Relaxed structures: P-3m1 SnS2(0001) on F-43m ZnTe(110)

12 cells of SnS2(0001) on 5 of ZnTe(110), with [1-210] along [1-11]; the film is strained by −2.1% and −4.1% in the plane and +3.5% along its normal. The learned potential PET-MAD placed the film on the substrate, for up to three pairs of terminations. DFT then relaxed up to 6 Å on each side of the interface, with the rest of the substrate held and the rest of the film rigid, and the same atoms of each slab alone.

The interface (96 S, 48 Sn, 45 Te and 45 Zn atoms), relaxed in r2SCAN+rVV10:
234
Lattice="-8.606 6.0853 0 -4.303 -12.1707 0 0 0 56" pbc="T T F"
Te -6.458 -7.771 6.921
Te -10.761 -1.686 6.921
Te -6.458 -1.685 6.921
Te -2.155 -1.686 6.921
Te -6.458 4.4 6.921
Zn -8.611 -6.551 7.649
Zn -4.308 -6.551 7.649
Zn -8.611 -0.466 7.649
Zn -4.308 -0.466 7.649
Zn -8.611 5.62 7.649
Zn -6.456 -9.112 9.182
Zn -10.759 -3.026 9.182
Zn -6.456 -3.026 9.182
Zn -2.153 -3.026 9.182
Zn -6.456 3.059 9.182
Te -4.306 -10.643 9.286
Te -8.609 -4.557 9.286
Te -4.306 -4.557 9.286
Te -8.609 1.528 9.286
Te -4.306 1.528 9.286
Te -6.454 -7.624 11.39
Zn -8.605 -6.096 11.433
Zn -4.302 -6.096 11.433
Te -10.757 -1.538 11.39
Te -6.454 -1.538 11.39
Te -2.151 -1.538 11.39
Zn -8.605 -0.011 11.433
Zn -4.302 -0.011 11.433
Te -6.454 4.547 11.39
Zn -8.605 6.075 11.433
Te -4.303 -10.649 13.556
Zn -6.454 -9.128 13.556
Te -8.606 -4.564 13.556
Te -4.303 -4.564 13.556
Zn -10.757 -3.043 13.556
Zn -6.454 -3.043 13.556
Zn -2.151 -3.043 13.556
Te -8.606 1.521 13.556
Te -4.303 1.521 13.556
Zn -6.455 3.043 13.556
Te -6.454 -7.607 15.708
Zn -8.606 -6.085 15.708
Zn -4.303 -6.085 15.708
Te -10.757 -1.521 15.708
Te -6.455 -1.521 15.708
Te -2.151 -1.521 15.708
Zn -8.606 0 15.708
Zn -4.303 0 15.708
Zn 0 0 15.708
Te -6.455 4.564 15.708
Te -4.303 -10.649 17.859
Zn -6.454 -9.128 17.859
Te -8.606 -4.564 17.859
Te -4.303 -4.564 17.859
Zn -10.757 -3.043 17.859
Zn -6.454 -3.043 17.859
Zn -2.151 -3.043 17.859
Te -8.606 1.521 17.859
Te -4.303 1.521 17.859
Zn -6.455 3.043 17.859
Te -6.451 -7.618 20.016
Zn -8.606 -6.099 19.983
Zn -4.302 -6.087 19.994
Te -10.759 -1.529 20.016
Te -6.454 -1.537 20.025
Te -2.151 -1.547 20.031
Zn -8.605 -0.006 19.994
Zn -4.299 -0.019 19.982
Zn -0.006 -0.013 19.986
Te -6.457 4.55 20.016
Te -4.304 -10.636 22.124
Te -4.3 -4.558 22.15
Te -8.605 -4.536 22.109
Te -8.611 1.526 22.147
Te -4.306 1.532 22.117
Zn -6.459 -9.104 22.213
Zn -10.762 -3.013 22.214
Zn -6.448 -3.013 22.236
Zn -6.456 3.062 22.212
Zn -2.152 -3.014 22.255
Zn -8.61 -6.51 23.748
Zn -4.307 -6.545 23.8
Zn -8.613 -0.453 23.803
Zn -4.311 -0.428 23.785
Zn -8.595 5.65 23.787
Te -6.437 4.412 24.449
Te -6.482 -7.758 24.452
Te -10.761 -1.707 24.476
Te -6.451 -1.673 24.486
Te -2.152 -1.639 24.487
S -8.487 -6.166 27.785
S -5.227 -4.65 27.819
S -11.356 -4.134 27.832
S -8.142 -2.61 27.787
S -4.856 -1.091 27.81
S -7.782 0.947 27.802
S -4.527 2.456 27.789
S -7.442 4.499 27.848
S -5.561 -8.193 27.865
S -2.386 -6.638 27.875
S -2.007 -3.135 27.872
S -1.643 0.437 27.851
Sn -7.637 -8.027 29.291
Sn -10.513 -5.993 29.325
Sn -7.285 -4.475 29.276
Sn -4.05 -2.955 29.339
Sn -10.151 -2.446 29.329
Sn -6.923 -0.924 29.269
Sn -3.693 0.603 29.323
Sn -6.566 2.623 29.296
Sn -4.766 -10.054 29.377
Sn -4.411 -6.497 29.385
Sn -0.833 -1.431 29.384
Sn -9.79 1.107 29.389
S -6.828 -9.875 30.837
S -9.667 -7.867 30.8
S -6.48 -6.328 30.819
S -9.302 -4.316 30.812
S -6.107 -2.784 30.791
S -8.929 -0.776 30.83
S -5.742 0.757 30.797
S -3.558 -8.369 30.869
S -12.531 -5.828 30.869
S -3.236 -4.802 30.881
S -2.875 -1.257 30.854
S -8.571 2.784 30.862
S -5.622 -8.21 33.939
S -2.395 -6.688 33.939
S -8.491 -6.181 33.939
S -5.264 -4.66 33.939
S -11.36 -4.153 33.939
S -2.037 -3.139 33.939
S -8.132 -2.632 33.939
S -4.905 -1.11 33.939
S -1.678 0.411 33.939
S -7.774 0.918 33.939
S -4.547 2.44 33.939
S -7.415 4.468 33.939
Sn -4.789 -10.07 35.447
Sn -7.657 -8.041 35.447
Sn -4.43 -6.52 35.447
Sn -10.526 -6.013 35.447
Sn -7.299 -4.492 35.447
Sn -4.071 -2.97 35.447
Sn -10.167 -2.463 35.447
Sn -0.844 -1.449 35.447
Sn -6.94 -0.942 35.447
Sn -3.713 0.579 35.447
Sn -9.809 1.086 35.447
Sn -6.582 2.608 35.447
S -6.824 -9.904 36.954
S -3.597 -8.383 36.954
S -9.693 -7.875 36.954
S -6.466 -6.354 36.954
S -12.562 -5.847 36.954
S -3.238 -4.833 36.954
S -9.334 -4.326 36.954
S -6.107 -2.804 36.954
S -2.88 -1.283 36.954
S -8.976 -0.776 36.954
S -5.748 0.745 36.954
S -8.617 2.774 36.954
S -5.622 -8.21 40.077
S -2.395 -6.688 40.077
S -8.491 -6.181 40.077
S -5.264 -4.66 40.077
S -11.36 -4.153 40.077
S -2.037 -3.139 40.077
S -8.132 -2.632 40.077
S -4.905 -1.11 40.077
S -1.678 0.411 40.077
S -7.774 0.918 40.077
S -4.547 2.44 40.077
S -7.415 4.468 40.077
Sn -4.789 -10.07 41.585
Sn -7.657 -8.041 41.585
Sn -4.43 -6.52 41.585
Sn -10.526 -6.013 41.585
Sn -7.299 -4.492 41.585
Sn -4.071 -2.97 41.585
Sn -10.167 -2.463 41.585
Sn -0.844 -1.449 41.585
Sn -6.94 -0.942 41.585
Sn -3.713 0.579 41.585
Sn -9.809 1.086 41.585
Sn -6.582 2.608 41.585
S -6.824 -9.904 43.092
S -3.597 -8.383 43.092
S -9.693 -7.875 43.092
S -6.466 -6.354 43.092
S -12.562 -5.847 43.092
S -3.238 -4.833 43.092
S -9.334 -4.326 43.092
S -6.107 -2.804 43.092
S -2.88 -1.283 43.092
S -8.976 -0.776 43.092
S -5.748 0.745 43.092
S -8.617 2.774 43.092
S -5.643 -8.24 46.146
S -2.416 -6.719 46.146
S -8.512 -6.212 46.146
S -5.284 -4.691 46.146
S -11.38 -4.183 46.146
S -2.057 -3.169 46.146
S -8.153 -2.662 46.146
S -4.926 -1.141 46.146
S -1.699 0.381 46.146
S -7.795 0.888 46.146
S -4.567 2.409 46.146
S -7.436 4.438 46.146
Sn -4.803 -10.098 47.65
Sn -7.671 -8.069 47.65
Sn -4.444 -6.548 47.65
Sn -10.54 -6.041 47.65
Sn -7.313 -4.52 47.65
Sn -4.085 -2.998 47.65
Sn -10.181 -2.491 47.65
Sn -0.858 -1.477 47.65
Sn -6.954 -0.97 47.65
Sn -3.727 0.551 47.65
Sn -9.823 1.059 47.65
Sn -6.596 2.58 47.65
S -6.837 -9.932 49.156
S -3.609 -8.411 49.156
S -9.705 -7.904 49.156
S -6.478 -6.382 49.156
S -12.574 -5.875 49.156
S -3.251 -4.861 49.156
S -9.347 -4.354 49.156
S -6.12 -2.833 49.156
S -2.892 -1.311 49.156
S -8.988 -0.804 49.156
S -5.761 0.717 49.156
S -8.63 2.746 49.156

The strained slab of P-3m1 SnS2(0001) alone (96 S and 48 Sn atoms), relaxed in r2SCAN+rVV10:
144
Lattice="-8.606 6.0853 0 -4.303 -12.1707 0 0 0 34.56" pbc="T T F"
S -5.605 -8.185 6.634
S -2.378 -6.664 6.634
S -8.474 -6.156 6.634
S -5.247 -4.635 6.634
S -11.342 -4.128 6.634
S -2.019 -3.114 6.634
S -8.115 -2.607 6.634
S -4.888 -1.085 6.634
S -1.661 0.436 6.634
S -7.757 0.943 6.634
S -4.529 2.464 6.634
S -7.398 4.493 6.634
Sn -4.769 -10.046 8.138
Sn -7.638 -8.018 8.138
Sn -4.411 -6.497 8.138
Sn -10.507 -5.99 8.138
Sn -7.279 -4.468 8.138
Sn -4.052 -2.947 8.138
Sn -10.148 -2.44 8.138
Sn -0.825 -1.426 8.138
Sn -6.921 -0.918 8.138
Sn -3.694 0.603 8.138
Sn -9.789 1.11 8.138
Sn -6.562 2.631 8.138
S -6.805 -9.881 9.643
S -3.577 -8.36 9.643
S -9.673 -7.853 9.643
S -6.446 -6.332 9.643
S -12.542 -5.825 9.643
S -3.219 -4.81 9.643
S -9.315 -4.303 9.643
S -6.088 -2.782 9.643
S -2.86 -1.261 9.643
S -8.956 -0.753 9.643
S -5.729 0.768 9.643
S -8.598 2.796 9.643
S -5.632 -8.215 12.71
S -2.405 -6.694 12.71
S -8.501 -6.186 12.71
S -5.274 -4.665 12.71
S -11.37 -4.158 12.71
S -2.046 -3.144 12.71
S -8.142 -2.637 12.71
S -4.915 -1.115 12.71
S -1.688 0.406 12.71
S -7.784 0.913 12.71
S -4.557 2.434 12.71
S -7.425 4.463 12.71
Sn -4.798 -10.075 14.218
Sn -7.667 -8.047 14.218
Sn -4.44 -6.525 14.218
Sn -10.536 -6.018 14.218
Sn -7.308 -4.497 14.218
Sn -4.081 -2.976 14.218
Sn -10.177 -2.468 14.218
Sn -0.854 -1.454 14.218
Sn -6.95 -0.947 14.218
Sn -3.723 0.574 14.218
Sn -9.819 1.081 14.218
Sn -6.591 2.603 14.218
S -6.834 -9.909 15.725
S -3.607 -8.388 15.725
S -9.703 -7.881 15.725
S -6.476 -6.359 15.725
S -12.571 -5.852 15.725
S -3.248 -4.838 15.725
S -9.344 -4.331 15.725
S -6.117 -2.809 15.725
S -2.89 -1.288 15.725
S -8.986 -0.781 15.725
S -5.758 0.74 15.725
S -8.627 2.769 15.725
S -5.632 -8.215 18.848
S -2.405 -6.694 18.848
S -8.501 -6.186 18.848
S -5.274 -4.665 18.848
S -11.37 -4.158 18.848
S -2.046 -3.144 18.848
S -8.142 -2.637 18.848
S -4.915 -1.115 18.848
S -1.688 0.406 18.848
S -7.784 0.913 18.848
S -4.557 2.434 18.848
S -7.425 4.463 18.848
Sn -4.798 -10.075 20.356
Sn -7.667 -8.047 20.356
Sn -4.44 -6.525 20.356
Sn -10.536 -6.018 20.356
Sn -7.308 -4.497 20.356
Sn -4.081 -2.976 20.356
Sn -10.177 -2.468 20.356
Sn -0.854 -1.454 20.356
Sn -6.95 -0.947 20.356
Sn -3.723 0.574 20.356
Sn -9.819 1.081 20.356
Sn -6.591 2.603 20.356
S -6.834 -9.909 21.863
S -3.607 -8.388 21.863
S -9.703 -7.881 21.863
S -6.476 -6.359 21.863
S -12.571 -5.852 21.863
S -3.248 -4.838 21.863
S -9.344 -4.331 21.863
S -6.117 -2.809 21.863
S -2.89 -1.288 21.863
S -8.986 -0.781 21.863
S -5.758 0.74 21.863
S -8.627 2.769 21.863
S -5.653 -8.245 24.916
S -2.426 -6.724 24.916
S -8.522 -6.217 24.916
S -5.294 -4.696 24.916
S -11.39 -4.189 24.916
S -2.067 -3.174 24.916
S -8.163 -2.667 24.916
S -4.936 -1.146 24.916
S -1.709 0.375 24.916
S -7.804 0.883 24.916
S -4.577 2.404 24.916
S -7.446 4.432 24.916
Sn -4.813 -10.103 26.42
Sn -7.681 -8.075 26.42
Sn -4.454 -6.553 26.42
Sn -10.55 -6.046 26.42
Sn -7.323 -4.525 26.42
Sn -4.095 -3.003 26.42
Sn -10.191 -2.496 26.42
Sn -0.868 -1.482 26.42
Sn -6.964 -0.975 26.42
Sn -3.737 0.546 26.42
Sn -9.833 1.053 26.42
Sn -6.605 2.575 26.42
S -6.847 -9.937 27.926
S -3.619 -8.416 27.926
S -9.715 -7.909 27.926
S -6.488 -6.387 27.926
S -12.584 -5.88 27.926
S -3.261 -4.866 27.926
S -9.357 -4.359 27.926
S -6.129 -2.838 27.926
S -2.902 -1.316 27.926
S -8.998 -0.809 27.926
S -5.771 0.712 27.926
S -8.639 2.741 27.926
